Relaxed structures from a DFT study of Sc on Cu's site at the 1/2⟨110⟩ edge dislocation in Cu (Fm-3m)

They can include metastable forms and reference structures, such as a clean host or a free molecule. Learned potentials proposed many of the starting structures, and made any amorphous part.

The defect in the dipole's cell (Cu743Sc), relaxed in PBEsol with the first 506 atoms held:
744
Lattice="39.2928 0 0 0.0652 24.6673 2.1821 0 0 8.7284" pbc="T T T"
Cu 5.089 1.185 0.643
Cu 7.713 1.241 0.63
Cu 12.999 1.242 0.629
Cu 15.63 1.194 0.639
Cu 10.354 1.254 0.627
Cu 18.799 7.198 0.646
Cu 23.487 0.863 0.704
Cu 20.872 0.974 0.684
Cu 2.47 1.083 0.664
Cu 18.251 1.096 0.66
Cu 4.413 7.314 0.707
Cu 16.393 7.328 0.745
Cu 6.801 7.376 0.841
Cu 14.007 7.36 0.882
Cu 9.194 7.347 0.952
Cu 11.606 7.337 0.968
Cu 11.69 3.262 1.247
Cu 1.09 3.043 1.344
Cu 19.637 3.057 1.338
Cu 3.714 3.163 1.313
Cu 6.355 3.248 1.277
Cu 14.358 3.248 1.267
Cu 17.007 3.177 1.303
Cu 9.016 3.266 1.251
Cu 25.071 9.005 1.345
Cu 27.552 8.967 1.328
Cu 30.038 8.955 1.322
Cu 32.524 8.962 1.328
Cu 35.009 8.998 1.342
Cu 22.25 2.94 1.364
Cu 24.846 2.852 1.379
Cu 22.6 9.085 1.366
Cu 37.483 9.075 1.36
Cu 0.648 9.191 1.385
Cu 20.147 9.207 1.397
Cu 3.089 9.328 1.43
Cu 17.708 9.346 1.448
Cu 22.742 15.31 1.433
Cu 5.526 9.432 1.498
Cu 15.269 9.433 1.52
Cu 20.303 15.45 1.482
Cu 2.964 15.559 1.514
Cu 5.437 15.64 1.531
Cu 15.375 15.643 1.532
Cu 17.848 15.568 1.511
Cu 7.921 15.679 1.546
Cu 12.893 15.679 1.548
Cu 10.399 9.442 1.607
Cu 12.832 9.444 1.587
Cu 7.966 9.455 1.571
Cu 10.407 15.689 1.554
Cu 10.356 5.27 1.825
Cu 13.034 5.269 1.841
Cu 4.961 5.233 1.935
Cu 15.742 5.24 1.909
Cu 7.671 5.276 1.856
Cu 21.044 5.02 2.031
Cu 38.989 5.01 2.039
Cu 2.3 5.124 2.001
Cu 18.425 5.138 1.986
Cu 28.745 4.833 2.072
Cu 31.298 4.831 2.073
Cu 23.625 4.925 2.056
Cu 26.189 4.862 2.068
Cu 33.853 4.858 2.071
Cu 36.414 4.918 2.061
Cu 23.883 11.112 2.106
Cu 26.346 11.054 2.075
Cu 21.429 11.22 2.137
Cu 1.818 11.341 2.164
Cu 18.982 11.357 2.171
Cu 4.266 11.46 2.203
Cu 6.72 11.522 2.248
Cu 16.533 11.468 2.212
Cu 21.652 17.459 2.234
Cu 22.181 23.559 2.213
Cu 19.561 23.681 2.189
Cu 3.9 23.779 2.171
Cu 16.947 23.789 2.17
Cu 6.506 23.856 2.16
Cu 9.114 23.892 2.158
Cu 11.727 23.894 2.159
Cu 14.338 23.862 2.16
Cu 9.175 11.532 2.286
Cu 11.625 11.528 2.291
Cu 14.078 11.518 2.26
Cu 19.193 17.585 2.266
Cu 4.123 17.67 2.273
Cu 6.636 17.729 2.274
Cu 14.188 17.732 2.275
Cu 16.699 17.677 2.273
Cu 9.154 17.755 2.276
Cu 11.671 17.755 2.277
Cu 3.779 1.138 2.835
Cu 6.399 1.22 2.817
Cu 14.316 1.224 2.814
Cu 16.941 1.15 2.831
Cu 9.031 1.251 2.81
Cu 11.678 1.251 2.809
Cu 24.998 6.94 2.784
Cu 27.512 6.899 2.781
Cu 30.03 6.886 2.78
Cu 32.547 6.896 2.782
Cu 35.064 6.934 2.784
Cu 22.495 7.017 2.787
Cu 37.572 7.008 2.784
Cu 0.765 7.115 2.794
Cu 20.02 7.13 2.805
Cu 3.209 7.248 2.841
Cu 22.18 0.915 2.877
Cu 19.562 1.036 2.854
Cu 17.591 7.269 2.869
Cu 22.69 13.235 2.871
Cu 20.244 13.369 2.907
Cu 3.01 13.484 2.937
Cu 17.794 13.494 2.938
Cu 5.608 7.36 2.953
Cu 15.2 7.36 2.996
Cu 5.47 13.57 2.965
Cu 7.936 13.607 2.993
Cu 10.403 13.612 3.007
Cu 12.869 13.604 2.997
Cu 15.334 13.572 2.97
Cu 20.692 19.578 3.042
Cu 18.099 19.684 3.009
Cu 5.306 19.753 2.991
Cu 7.864 19.8 2.985
Cu 10.417 19.815 2.985
Cu 12.971 19.803 2.987
Cu 15.529 19.76 2.993
Cu 12.81 7.347 3.118
Cu 7.995 7.365 3.088
Cu 10.399 7.336 3.155
Cu 7.683 3.263 3.444
Cu 10.353 3.264 3.428
Cu 13.026 3.259 3.437
Cu 20.946 2.996 3.534
Cu 39.077 2.984 3.539
Cu 2.4 3.104 3.512
Cu 18.324 3.12 3.504
Cu 5.032 3.214 3.477
Cu 15.685 3.222 3.467
Cu 23.833 9.04 3.537
Cu 26.311 8.982 3.518
Cu 28.795 8.958 3.506
Cu 31.281 8.956 3.506
Cu 33.767 8.975 3.517
Cu 36.248 9.031 3.533
Cu 26.14 2.821 3.565
Cu 23.549 2.892 3.555
Cu 21.371 9.142 3.562
Cu 38.715 9.129 3.553
Cu 1.87 9.259 3.587
Cu 18.926 9.278 3.602
Cu 4.307 9.389 3.643
Cu 21.523 15.38 3.643
Cu 14.05 9.445 3.74
Cu 16.489 9.4 3.664
Cu 6.747 9.452 3.719
Cu 19.077 15.513 3.68
Cu 4.199 15.605 3.705
Cu 16.613 15.611 3.704
Cu 6.678 15.664 3.721
Cu 9.164 15.687 3.733
Cu 11.65 15.686 3.735
Cu 14.135 15.665 3.723
Cu 22.108 21.536 3.732
Cu 19.487 21.659 3.703
Cu 3.956 21.751 3.683
Cu 6.545 21.821 3.673
Cu 14.296 21.827 3.674
Cu 16.885 21.76 3.683
Cu 9.128 21.856 3.671
Cu 11.711 21.858 3.672
Cu 9.183 9.448 3.778
Cu 11.615 9.441 3.786
Cu 9.018 5.274 4.016
Cu 11.693 5.269 4.009
Cu 17.093 5.196 4.133
Cu 6.315 5.265 4.074
Cu 14.385 5.262 4.051
Cu 24.909 4.889 4.246
Cu 35.132 4.884 4.25
Cu 22.338 4.968 4.228
Cu 37.699 4.961 4.234
Cu 0.993 5.065 4.204
Cu 19.741 5.077 4.194
Cu 3.622 5.183 4.154
Cu 27.468 4.844 4.253
Cu 30.021 4.828 4.255
Cu 32.575 4.841 4.255
Cu 25.114 11.077 4.273
Cu 22.654 11.16 4.304
Cu 0.595 11.273 4.329
Cu 20.205 11.288 4.336
Cu 5.203 23.822 4.347
Cu 15.642 23.831 4.346
Cu 7.809 23.879 4.34
Cu 10.42 23.897 4.341
Cu 13.033 23.882 4.341
Cu 3.041 11.406 4.365
Cu 17.758 11.419 4.373
Cu 5.492 11.499 4.407
Cu 15.305 11.501 4.418
Cu 22.862 17.388 4.38
Cu 20.428 17.526 4.438
Cu 23.492 23.503 4.407
Cu 20.87 23.62 4.383
Cu 2.595 23.727 4.363
Cu 18.253 23.739 4.361
Cu 7.948 11.531 4.452
Cu 10.4 11.53 4.475
Cu 12.851 11.526 4.461
Cu 17.949 17.636 4.453
Cu 5.379 17.704 4.455
Cu 7.895 17.745 4.457
Cu 12.93 17.747 4.459
Cu 15.445 17.709 4.456
Cu 10.413 17.758 4.459
Cu 20.872 0.974 5.048
Cu 2.47 1.083 5.029
Cu 18.251 1.096 5.024
Cu 5.089 1.185 5.007
Cu 7.713 1.241 4.994
Cu 12.999 1.242 4.993
Cu 15.63 1.194 5.003
Cu 10.354 1.254 4.991
Cu 26.254 6.915 4.964
Cu 28.771 6.889 4.962
Cu 31.288 6.888 4.963
Cu 33.806 6.911 4.966
Cu 23.744 6.974 4.967
Cu 36.32 6.966 4.966
Cu 21.253 7.069 4.975
Cu 38.819 7.058 4.969
Cu 1.993 7.179 4.992
Cu 18.799 7.198 5.011
Cu 23.916 13.183 5.031
Cu 23.487 0.863 5.068
Cu 4.413 7.314 5.071
Cu 16.393 7.328 5.109
Cu 21.467 13.3 5.072
Cu 1.784 13.423 5.105
Cu 19.02 13.436 5.105
Cu 4.239 13.533 5.133
Cu 16.565 13.54 5.136
Cu 6.801 7.376 5.206
Cu 14.007 7.36 5.246
Cu 6.703 13.594 5.162
Cu 9.17 13.612 5.185
Cu 11.636 13.61 5.187
Cu 14.101 13.593 5.167
Cu 22.005 19.517 5.248
Cu 19.391 19.634 5.205
Cu 4.023 19.717 5.18
Cu 16.812 19.727 5.182
Cu 6.586 19.781 5.169
Cu 9.141 19.811 5.166
Cu 11.694 19.812 5.167
Cu 14.249 19.785 5.171
Cu 9.194 7.347 5.316
Cu 11.606 7.337 5.332
Cu 6.355 3.248 5.641
Cu 14.358 3.248 5.632
Cu 9.016 3.266 5.615
Cu 11.69 3.262 5.612
Cu 22.25 2.94 5.728
Cu 24.846 2.852 5.743
Cu 1.09 3.043 5.708
Cu 19.637 3.057 5.702
Cu 3.714 3.163 5.677
Cu 17.007 3.177 5.668
Cu 25.071 9.005 5.709
Cu 27.552 8.967 5.693
Cu 30.038 8.955 5.686
Cu 32.524 8.962 5.692
Cu 35.009 8.998 5.707
Cu 22.6 9.085 5.73
Cu 37.483 9.075 5.724
Cu 0.648 9.191 5.75
Cu 20.147 9.207 5.761
Cu 3.089 9.328 5.794
Cu 17.708 9.346 5.812
Cu 22.742 15.31 5.798
Cu 20.303 15.45 5.846
Cu 5.526 9.432 5.862
Cu 15.269 9.433 5.884
Cu 7.966 9.455 5.936
Cu 2.964 15.559 5.878
Cu 5.437 15.64 5.896
Cu 15.375 15.643 5.896
Cu 17.848 15.568 5.875
Cu 7.921 15.679 5.91
Cu 10.407 15.689 5.918
Cu 12.893 15.679 5.912
Cu 20.795 21.598 5.898
Cu 18.184 21.713 5.874
Cu 5.251 21.791 5.859
Cu 7.837 21.843 5.854
Cu 13.003 21.847 5.855
Cu 15.589 21.798 5.86
Cu 10.42 21.861 5.854
Cu 10.399 9.442 5.971
Cu 12.832 9.444 5.951
Cu 7.671 5.276 6.22
Cu 10.356 5.27 6.189
Cu 13.034 5.268 6.205
Cu 18.425 5.138 6.35
Cu 4.961 5.233 6.299
Cu 15.742 5.24 6.273
Cu 28.745 4.833 6.436
Cu 31.298 4.831 6.437
Cu 23.625 4.925 6.421
Cu 26.189 4.862 6.432
Cu 33.853 4.858 6.435
Cu 36.414 4.918 6.425
Cu 21.044 5.02 6.395
Cu 38.989 5.01 6.403
Cu 2.3 5.124 6.365
Cu 26.346 11.054 6.439
Cu 23.883 11.112 6.471
Cu 21.429 11.22 6.501
Cu 1.818 11.341 6.528
Cu 18.982 11.357 6.535
Cu 3.9 23.779 6.536
Cu 16.947 23.789 6.534
Cu 6.506 23.856 6.524
Cu 9.114 23.892 6.523
Cu 11.727 23.894 6.523
Cu 14.338 23.862 6.525
Cu 4.266 11.46 6.567
Cu 6.72 11.522 6.612
Cu 9.175 11.532 6.65
Cu 14.078 11.518 6.624
Cu 16.533 11.468 6.577
Cu 21.652 17.459 6.599
Cu 19.193 17.585 6.631
Cu 4.123 17.67 6.637
Cu 6.636 17.729 6.638
Cu 14.188 17.732 6.639
Cu 16.699 17.677 6.637
Cu 9.154 17.755 6.641
Cu 11.671 17.755 6.642
Cu 22.181 23.559 6.577
Cu 19.561 23.681 6.553
Cu 11.625 11.528 6.655
Cu 24.998 6.94 7.148
Cu 27.512 6.899 7.145
Cu 30.03 6.886 7.144
Cu 32.547 6.896 7.146
Cu 35.064 6.934 7.148
Cu 37.572 7.008 7.148
Cu 22.18 0.915 7.241
Cu 19.562 1.036 7.218
Cu 3.779 1.138 7.199
Cu 6.399 1.22 7.181
Cu 14.316 1.224 7.178
Cu 16.941 1.15 7.195
Cu 9.031 1.251 7.173
Cu 11.678 1.251 7.173
Cu 22.495 7.017 7.151
Cu 0.765 7.115 7.157
Cu 20.02 7.13 7.168
Cu 3.209 7.248 7.204
Cu 17.591 7.269 7.233
Cu 22.69 13.235 7.235
Cu 5.608 7.36 7.316
Cu 20.244 13.369 7.271
Cu 3.01 13.484 7.302
Cu 17.794 13.494 7.303
Cu 5.47 13.57 7.33
Cu 15.334 13.572 7.334
Cu 7.864 19.8 7.349
Cu 10.417 19.815 7.349
Cu 15.2 7.36 7.36
Cu 7.936 13.607 7.357
Cu 10.403 13.612 7.371
Cu 12.869 13.604 7.362
Cu 20.692 19.578 7.406
Cu 18.099 19.684 7.374
Cu 5.306 19.753 7.355
Cu 12.971 19.803 7.351
Cu 15.529 19.76 7.357
Cu 10.399 7.336 7.519
Cu 12.809 7.347 7.482
Cu 7.995 7.365 7.452
Cu 5.032 3.214 7.841
Cu 15.685 3.222 7.83
Cu 7.683 3.263 7.808
Cu 10.353 3.264 7.792
Cu 13.026 3.259 7.801
Cu 26.14 2.821 7.929
Cu 23.549 2.892 7.919
Cu 20.946 2.996 7.898
Cu 39.077 2.984 7.902
Cu 2.4 3.104 7.875
Cu 18.324 3.12 7.868
Cu 23.833 9.04 7.901
Cu 26.311 8.982 7.882
Cu 28.795 8.958 7.869
Cu 31.281 8.956 7.869
Cu 33.767 8.975 7.881
Cu 36.248 9.031 7.896
Cu 21.371 9.142 7.926
Cu 38.715 9.129 7.917
Cu 1.87 9.259 7.951
Cu 18.926 9.278 7.965
Cu 4.307 9.389 8.007
Cu 16.489 9.4 8.028
Cu 21.523 15.379 8.007
Cu 19.077 15.513 8.045
Cu 3.956 21.751 8.048
Cu 6.545 21.821 8.037
Cu 14.296 21.827 8.038
Cu 16.885 21.76 8.048
Cu 9.128 21.856 8.036
Cu 11.711 21.858 8.036
Cu 9.183 9.448 8.142
Cu 14.05 9.445 8.104
Cu 6.747 9.452 8.083
Cu 4.199 15.605 8.07
Cu 16.613 15.611 8.069
Cu 6.678 15.664 8.086
Cu 9.164 15.687 8.098
Cu 11.65 15.686 8.099
Cu 14.135 15.665 8.088
Cu 22.108 21.536 8.097
Cu 19.487 21.659 8.067
Cu 11.615 9.441 8.15
Cu 6.315 5.265 8.438
Cu 9.018 5.274 8.38
Cu 11.693 5.269 8.373
Cu 14.385 5.262 8.414
Cu 3.622 5.183 8.518
Cu 17.093 5.196 8.497
Cu 27.468 4.844 8.616
Cu 30.021 4.828 8.618
Cu 32.575 4.841 8.619
Cu 24.909 4.889 8.609
Cu 35.132 4.884 8.613
Cu 22.338 4.968 8.592
Cu 37.699 4.961 8.597
Cu 0.993 5.065 8.568
Cu 19.741 5.077 8.558
Cu 25.114 11.077 8.637
Cu 22.654 11.16 8.668
Cu 0.595 11.273 8.693
Cu 20.205 11.288 8.699
Cu 3.041 11.406 8.729
Cu 17.758 11.419 8.737
Cu 22.862 17.388 8.744
Cu 20.87 23.62 8.748
Cu 2.595 23.727 8.727
Cu 18.253 23.739 8.725
Cu 5.203 23.822 8.711
Cu 15.642 23.831 8.711
Cu 7.809 23.879 8.705
Cu 10.42 23.897 8.706
Cu 13.033 23.882 8.706
Cu 5.492 11.499 8.771
Cu 7.948 11.531 8.816
Cu 10.4 11.53 8.839
Cu 12.851 11.526 8.825
Cu 15.305 11.501 8.782
Cu 20.428 17.526 8.803
Cu 17.949 17.636 8.818
Cu 5.379 17.704 8.82
Cu 7.895 17.745 8.822
Cu 12.93 17.747 8.823
Cu 15.445 17.709 8.821
Cu 10.413 17.758 8.824
Cu 23.492 23.503 8.771
Cu 26.254 6.915 9.328
Cu 28.771 6.889 9.326
Cu 31.288 6.888 9.327
Cu 33.806 6.911 9.329
Cu 23.744 6.974 9.331
Cu 36.32 6.966 9.33
Cu 21.253 7.069 9.338
Cu 38.819 7.058 9.332
Cu 1.993 7.179 9.356
Cu 23.916 13.183 9.396
Cu 21.467 13.3 9.436
Cu 1.784 13.423 9.47
Cu 19.02 13.436 9.47
Cu 4.239 13.533 9.498
Cu 16.565 13.54 9.501
Cu 6.703 13.594 9.527
Cu 9.17 13.612 9.549
Cu 14.101 13.593 9.532
Cu 4.023 19.717 9.545
Cu 16.812 19.727 9.546
Cu 6.586 19.781 9.534
Cu 9.141 19.811 9.531
Cu 11.694 19.812 9.532
Cu 14.249 19.785 9.536
Cu 11.636 13.61 9.552
Cu 22.005 19.517 9.613
Cu 19.391 19.634 9.57
Cu 18.184 21.713 10.239
Cu 5.251 21.791 10.224
Cu 7.837 21.843 10.218
Cu 13.003 21.847 10.22
Cu 15.589 21.798 10.224
Cu 10.42 21.861 10.219
Cu 20.795 21.598 10.263
Cu 31.322 0.748 0.7
Cu 26.094 0.791 0.712
Cu 28.694 0.77 0.714
Cu 33.927 0.786 0.699
Cu 36.549 0.88 0.702
Cu 39.15 0.97 0.685
Cu 27.43 2.807 1.385
Cu 30.019 2.784 1.38
Cu 32.598 2.8 1.377
Cu 35.181 2.85 1.374
Cu 37.78 2.94 1.367
Cu 25.177 15.215 1.365
Cu 34.927 15.181 1.386
Cu 37.356 15.316 1.45
Cu 0.505 15.443 1.492
Cu 28.836 17.294 1.925
Cu 31.238 17.258 1.945
Cu 26.444 17.278 2.015
Cu 28.81 11.031 2.055
Cu 31.277 11.021 2.06
Cu 33.746 11.036 2.082
Cu 36.212 11.101 2.106
Cu 38.665 11.21 2.132
Cu 33.651 17.153 2.097
Cu 24.061 17.326 2.147
Cu 36.021 17.339 2.189
Cu 38.448 17.46 2.25
Cu 27.423 23.413 2.238
Cu 30.038 23.426 2.245
Cu 32.725 23.401 2.213
Cu 24.8 23.461 2.233
Cu 35.389 23.5 2.228
Cu 37.982 23.568 2.207
Cu 1.296 23.675 2.191
Cu 1.626 17.574 2.27
Cu 25.14 13.146 2.826
Cu 27.594 13.114 2.783
Cu 30.046 13.104 2.77
Cu 32.499 13.09 2.798
Cu 34.958 13.126 2.839
Cu 30.02 0.74 2.882
Cu 24.789 0.823 2.892
Cu 27.398 0.769 2.896
Cu 32.625 0.762 2.873
Cu 35.228 0.816 2.877
Cu 37.843 0.914 2.875
Cu 1.165 1.027 2.858
Cu 37.408 13.231 2.875
Cu 0.56 13.361 2.91
Cu 0.182 19.572 3.03
Cu 2.748 19.673 3.004
Cu 23.327 19.459 3.096
Cu 36.891 19.465 3.056
Cu 34.268 19.345 3.188
Cu 26.014 19.384 3.179
Cu 28.679 19.372 3.217
Cu 31.31 19.359 3.286
Cu 26.395 15.195 3.509
Cu 28.829 15.192 3.459
Cu 31.261 15.174 3.478
Cu 28.728 2.786 3.562
Cu 31.309 2.783 3.562
Cu 33.889 2.816 3.559
Cu 36.476 2.887 3.552
Cu 33.699 15.14 3.558
Cu 36.137 15.247 3.603
Cu 23.958 15.252 3.583
Cu 38.573 15.38 3.655
Cu 1.731 15.504 3.687
Cu 32.773 21.326 3.711
Cu 35.455 21.437 3.748
Cu 38.068 21.546 3.726
Cu 1.371 21.653 3.702
Cu 24.736 21.432 3.768
Cu 27.38 21.393 3.797
Cu 30.03 21.389 3.805
Cu 27.633 17.285 4.142
Cu 30.032 17.29 4.1
Cu 27.577 11.038 4.245
Cu 30.043 11.027 4.235
Cu 32.438 17.271 4.155
Cu 32.512 11.027 4.251
Cu 34.98 11.062 4.276
Cu 37.44 11.152 4.301
Cu 25.251 17.286 4.265
Cu 34.829 17.253 4.328
Cu 37.231 17.397 4.41
Cu 0.388 17.518 4.447
Cu 26.109 23.431 4.423
Cu 28.739 23.403 4.425
Cu 31.411 23.372 4.39
Cu 34.036 23.409 4.385
Cu 36.672 23.511 4.398
Cu 39.285 23.62 4.384
Cu 2.873 17.624 4.454
Cu 39.147 0.967 5.048
Cu 26.367 13.125 4.984
Cu 28.819 13.107 4.953
Cu 31.272 13.097 4.964
Cu 33.729 13.096 5.008
Cu 36.184 13.175 5.04
Cu 28.713 0.746 5.067
Cu 31.322 0.746 5.064
Cu 26.096 0.788 5.076
Cu 33.927 0.784 5.062
Cu 36.532 0.86 5.056
Cu 38.63 13.296 5.075
Cu 38.178 19.518 5.226
Cu 1.466 19.624 5.197
Cu 24.666 19.412 5.318
Cu 32.797 19.356 5.348
Cu 35.587 19.402 5.277
Cu 27.364 19.375 5.392
Cu 29.997 19.365 5.417
Cu 30.039 15.185 5.639
Cu 27.435 2.798 5.745
Cu 30.018 2.781 5.743
Cu 32.598 2.799 5.742
Cu 35.182 2.848 5.738
Cu 37.775 2.933 5.727
Cu 25.176 15.214 5.729
Cu 27.61 15.191 5.66
Cu 32.477 15.172 5.686
Cu 34.92 15.197 5.761
Cu 37.354 15.314 5.815
Cu 0.504 15.443 5.855
Cu 31.423 21.358 5.926
Cu 34.102 21.39 5.903
Cu 23.419 21.48 5.932
Cu 36.75 21.486 5.919
Cu 0.073 21.599 5.896
Cu 2.666 21.705 5.875
Cu 26.057 21.403 5.967
Cu 28.72 21.386 5.989
Cu 28.831 17.292 6.291
Cu 31.235 17.271 6.279
Cu 28.808 11.026 6.418
Cu 31.277 11.021 6.423
Cu 33.747 11.035 6.448
Cu 26.442 17.277 6.381
Cu 33.625 17.251 6.418
Cu 36.213 11.1 6.47
Cu 38.665 11.21 6.496
Cu 24.059 17.326 6.511
Cu 36.018 17.329 6.558
Cu 38.448 17.458 6.617
Cu 1.626 17.573 6.634
Cu 27.428 23.407 6.606
Cu 30.09 23.377 6.587
Cu 32.723 23.411 6.557
Cu 24.8 23.461 6.598
Cu 35.346 23.455 6.573
Cu 37.973 23.56 6.572
Cu 1.295 23.675 6.556
Cu 27.592 13.115 7.147
Cu 30.037 13.09 7.13
Cu 30.013 0.748 7.25
Cu 32.625 0.767 7.246
Cu 35.233 0.824 7.244
Cu 37.84 0.912 7.234
Cu 1.163 1.026 7.221
Cu 25.14 13.147 7.19
Cu 32.5 13.091 7.16
Cu 34.961 13.127 7.203
Cu 37.41 13.231 7.239
Cu 24.791 0.821 7.255
Cu 27.404 0.763 7.253
Cu 0.56 13.36 7.273
Cu 34.228 19.382 7.42
Cu 36.878 19.46 7.434
Cu 0.178 19.57 7.388
Cu 2.748 19.672 7.369
Cu 26.015 19.385 7.536
Cu 31.399 19.353 7.497
Cu 23.326 19.459 7.46
Cu 28.701 19.371 7.598
Cu 31.24 15.135 7.825
Cu 28.824 15.197 7.825
Cu 28.725 2.788 7.926
Cu 31.308 2.787 7.926
Cu 33.889 2.82 7.924
Cu 36.479 2.889 7.916
Cu 26.393 15.197 7.875
Cu 33.706 15.152 7.898
Cu 23.957 15.253 7.948
Cu 36.14 15.253 7.971
Cu 38.574 15.379 8.02
Cu 1.731 15.504 8.051
Cu 24.737 21.432 8.132
Cu 32.764 21.413 8.081
Cu 35.416 21.43 8.104
Cu 38.057 21.54 8.085
Cu 1.37 21.652 8.066
Cu 27.39 21.386 8.157
Cu 30.095 21.358 8.153
Cu 32.416 17.155 8.495
Cu 27.64 17.287 8.507
Cu 30.047 17.312 8.459
Cu 27.576 11.037 8.609
Cu 30.042 11.023 8.599
Cu 32.512 11.024 8.615
Cu 34.981 11.062 8.64
Cu 25.253 17.288 8.629
Cu 37.441 11.15 8.665
Cu 34.802 17.294 8.683
Cu 39.282 23.617 8.744
Cu 37.224 17.396 8.774
Cu 0.387 17.517 8.81
Cu 2.872 17.624 8.818
Cu 26.113 23.427 8.783
Cu 28.76 23.385 8.774
Cu 31.401 23.395 8.77
Cu 34.042 23.435 8.761
Cu 36.661 23.504 8.753
Cu 26.368 13.126 9.35
Cu 28.818 13.106 9.316
Cu 31.269 13.087 9.325
Cu 33.729 13.096 9.364
Cu 36.187 13.171 9.401
Cu 38.631 13.296 9.44
Cu 35.591 19.425 9.632
Cu 38.199 19.515 9.587
Cu 1.47 19.623 9.56
Sc 32.797 19.35 9.743
Cu 24.663 19.413 9.68
Cu 27.341 19.374 9.748
Cu 30.008 19.375 9.783
Cu 32.473 15.141 10.046
Cu 27.613 15.193 10.025
Cu 30.04 15.181 10.001
Cu 2.666 21.706 10.239
Cu 26.056 21.404 10.329
Cu 28.706 21.391 10.343
Cu 23.419 21.48 10.297
Cu 34.178 21.464 10.319
Cu 36.77 21.497 10.281
Cu 0.075 21.599 10.257
Cu 31.335 21.434 10.356
